Relaxed structures from a DFT study of N on P's site in GaP (F-43m)

They can include metastable forms, forms that only their symmetry keeps from distorting, and reference structures, such as a clean host or a free molecule. Many lattices were held, and may come from another functional. Learned potentials proposed many of the starting structures, and made any amorphous part.

A supercell with the defect (32 Ga, 1 N and 31 P atoms), relaxed in r2SCAN:
64
Lattice="0 0 10.9039 0 10.9039 0 -10.9039 0 0" pbc="T T T"
Ga -0.028 5.428 0.002
Ga -8.153 8.205 0.002
Ga -5.284 0.17 0.168
Ga -2.896 2.558 0.168
P -9.539 1.363 1.363
N -4.088 1.362 1.364
P -6.761 4.036 1.364
P -1.417 4.034 1.364
P -9.54 6.814 1.362
P -4.089 6.813 1.363
P -6.76 9.594 1.364
P -1.417 9.595 1.359
Ga -2.894 0.168 2.558
Ga -5.284 2.558 2.556
Ga -8.171 0 2.726
Ga -0.007 2.728 2.724
Ga -8.153 5.427 2.724
Ga -2.726 5.445 2.726
Ga -5.454 8.185 2.724
Ga -0.027 8.204 2.721
P -6.76 1.362 4.035
P -1.417 1.367 4.035
P -4.088 4.034 4.036
P -4.093 9.595 4.035
P -9.539 4.085 4.086
P -6.811 6.814 4.087
P -1.366 6.816 4.086
P -9.543 9.544 4.086
Ga -5.454 0.002 5.445
Ga -0.027 0.005 5.426
Ga -8.153 2.724 5.425
Ga -2.728 2.728 5.445
Ga -5.45 5.428 5.425
Ga -2.731 8.204 5.426
Ga -0.001 5.454 5.45
Ga -8.181 8.179 5.451
P -9.54 1.364 6.816
P -4.089 1.363 6.816
P -6.812 4.086 6.813
P -1.365 4.086 6.816
P -9.541 6.815 6.815
P -4.089 6.814 6.816
P -6.811 9.543 6.816
P -1.366 9.544 6.814
Ga -8.153 0.002 8.202
Ga -2.726 0 8.185
Ga -5.454 2.728 8.184
Ga -0.028 2.724 8.202
Ga -2.728 5.427 8.203
Ga -8.181 5.454 8.176
Ga -5.451 8.205 8.202
Ga -0.001 8.179 8.175
P -9.543 4.086 9.544
P -6.812 6.817 9.544
P -1.366 6.814 9.544
P -9.539 9.543 9.544
P -6.762 1.362 9.594
P -1.416 1.361 9.595
P -4.088 4.035 9.594
P -4.088 9.595 9.596
Ga -0.007 0.001 10.901
Ga -8.172 2.729 10.902
Ga -5.454 5.445 10.901
Ga -2.728 8.185 10.902

A supercell with the defect (32 Ga, 1 N and 31 P atoms), relaxed in HSE06:
64
Lattice="0 0 10.9039 0 10.9039 0 -10.9039 0 0" pbc="T T T"
Ga -0.027 5.428 0.002
Ga -8.153 8.205 0.002
Ga -5.279 0.175 0.173
Ga -2.9 2.553 0.172
P -9.54 1.363 1.363
N -4.088 1.361 1.364
P -6.76 4.034 1.365
P -1.419 4.033 1.363
P -9.54 6.815 1.362
P -4.089 6.814 1.363
P -6.759 9.597 1.363
P -1.418 9.596 1.36
Ga -2.898 0.172 2.553
Ga -5.28 2.553 2.551
Ga -8.17 0 2.726
Ga -0.007 2.727 2.725
Ga -8.153 5.427 2.723
Ga -2.726 5.444 2.726
Ga -5.453 8.185 2.725
Ga -0.026 8.204 2.721
P -6.759 1.363 4.033
P -1.419 1.365 4.033
P -4.09 4.033 4.033
P -4.091 9.597 4.033
P -9.54 4.086 4.086
P -6.812 6.814 4.086
P -1.367 6.816 4.085
P -9.543 9.544 4.085
Ga -5.453 0.001 5.444
Ga -0.026 0.005 5.426
Ga -8.153 2.724 5.425
Ga -2.728 2.727 5.444
Ga -5.45 5.428 5.425
Ga -2.731 8.204 5.426
Ga -0.001 5.454 5.451
Ga -8.18 8.179 5.451
P -9.54 1.364 6.816
P -4.089 1.363 6.816
P -6.812 4.086 6.813
P -1.366 4.086 6.815
P -9.541 6.815 6.814
P -4.09 6.815 6.816
P -6.812 9.544 6.815
P -1.367 9.545 6.813
Ga -8.153 0.002 8.203
Ga -2.726 0 8.186
Ga -5.454 2.728 8.185
Ga -0.027 2.724 8.202
Ga -2.728 5.427 8.203
Ga -8.18 5.454 8.176
Ga -5.45 8.205 8.203
Ga -0.001 8.179 8.176
P -9.543 4.086 9.544
P -6.812 6.817 9.544
P -1.366 6.814 9.544
P -9.54 9.544 9.544
P -6.76 1.361 9.596
P -1.418 1.363 9.597
P -4.087 4.034 9.596
P -4.089 9.597 9.597
Ga -0.007 0.001 10.902
Ga -8.171 2.728 10.902
Ga -5.454 5.445 10.902
Ga -2.727 8.185 10.902

A supercell with the defect (32 Ga, 1 N and 31 P atoms), relaxed in PBEsol:
64
Lattice="0 0 10.9039 0 10.9039 0 -10.9039 0 0" pbc="T T T"
Ga -0.027 5.428 0.001
Ga -8.154 8.205 0.001
Ga -5.28 0.173 0.172
Ga -2.899 2.554 0.172
P -9.54 1.363 1.363
N -4.088 1.362 1.364
P -6.76 4.034 1.366
P -1.418 4.033 1.363
P -9.54 6.814 1.362
P -4.089 6.814 1.363
P -6.759 9.596 1.363
P -1.418 9.596 1.36
Ga -2.898 0.172 2.554
Ga -5.28 2.554 2.553
Ga -8.17 0 2.726
Ga -0.007 2.728 2.724
Ga -8.153 5.427 2.724
Ga -2.726 5.444 2.726
Ga -5.454 8.185 2.724
Ga -0.026 8.204 2.721
P -6.759 1.363 4.034
P -1.418 1.366 4.034
P -4.089 4.033 4.034
P -4.092 9.596 4.033
P -9.54 4.086 4.086
P -6.812 6.814 4.086
P -1.366 6.816 4.086
P -9.542 9.544 4.086
Ga -5.454 0.002 5.445
Ga -0.026 0.005 5.426
Ga -8.154 2.725 5.424
Ga -2.728 2.728 5.445
Ga -5.451 5.428 5.424
Ga -2.731 8.204 5.426
Ga -0.001 5.454 5.451
Ga -8.18 8.179 5.451
P -9.54 1.364 6.816
P -4.089 1.363 6.816
P -6.812 4.086 6.813
P -1.366 4.086 6.815
P -9.541 6.815 6.815
P -4.09 6.814 6.816
P -6.812 9.544 6.816
P -1.366 9.544 6.814
Ga -8.153 0.002 8.202
Ga -2.726 0 8.185
Ga -5.454 2.728 8.185
Ga -0.027 2.725 8.202
Ga -2.728 5.427 8.203
Ga -8.18 5.454 8.175
Ga -5.451 8.205 8.202
Ga -0.001 8.179 8.175
P -9.543 4.086 9.544
P -6.812 6.817 9.544
P -1.366 6.814 9.544
P -9.54 9.544 9.544
P -6.76 1.36 9.595
P -1.418 1.363 9.597
P -4.086 4.034 9.595
P -4.089 9.596 9.597
Ga -0.007 0.002 10.902
Ga -8.171 2.728 10.902
Ga -5.454 5.445 10.902
Ga -2.728 8.185 10.902

A supercell with the defect (32 Ga, 1 N and 31 P atoms), relaxed in RPBE:
64
Lattice="0 0 10.9039 0 10.9039 0 -10.9039 0 0" pbc="T T T"
Ga -0.027 5.428 0.003
Ga -8.154 8.205 0.003
Ga -5.286 0.167 0.166
Ga -2.893 2.56 0.166
P -9.54 1.363 1.363
N -4.088 1.362 1.364
P -6.762 4.036 1.368
P -1.416 4.035 1.361
P -9.54 6.814 1.362
P -4.089 6.814 1.363
P -6.761 9.594 1.361
P -1.417 9.595 1.361
Ga -2.892 0.166 2.56
Ga -5.286 2.56 2.558
Ga -8.171 0 2.726
Ga -0.007 2.729 2.724
Ga -8.154 5.428 2.723
Ga -2.726 5.445 2.726
Ga -5.454 8.185 2.725
Ga -0.026 8.204 2.719
P -6.761 1.365 4.036
P -1.417 1.364 4.035
P -4.09 4.035 4.036
P -4.089 9.595 4.035
P -9.54 4.086 4.087
P -6.812 6.814 4.087
P -1.366 6.816 4.086
P -9.542 9.544 4.086
Ga -5.454 0.001 5.445
Ga -0.026 0.006 5.426
Ga -8.154 2.723 5.425
Ga -2.728 2.728 5.445
Ga -5.449 5.428 5.425
Ga -2.732 8.203 5.426
Ga -0.001 5.455 5.451
Ga -8.181 8.179 5.451
P -9.54 1.364 6.816
P -4.089 1.363 6.816
P -6.812 4.086 6.813
P -1.365 4.086 6.816
P -9.541 6.815 6.815
P -4.09 6.814 6.816
P -6.812 9.543 6.816
P -1.366 9.544 6.814
Ga -8.154 0.003 8.202
Ga -2.726 0 8.185
Ga -5.454 2.728 8.185
Ga -0.027 2.723 8.202
Ga -2.729 5.428 8.202
Ga -8.18 5.454 8.176
Ga -5.449 8.205 8.201
Ga -0.001 8.179 8.175
P -9.543 4.086 9.544
P -6.812 6.816 9.544
P -1.365 6.814 9.544
P -9.54 9.543 9.544
P -6.762 1.358 9.594
P -1.416 1.365 9.595
P -4.084 4.035 9.594
P -4.091 9.594 9.595
Ga -0.007 0.002 10.901
Ga -8.171 2.728 10.902
Ga -5.454 5.445 10.902
Ga -2.728 8.185 10.901
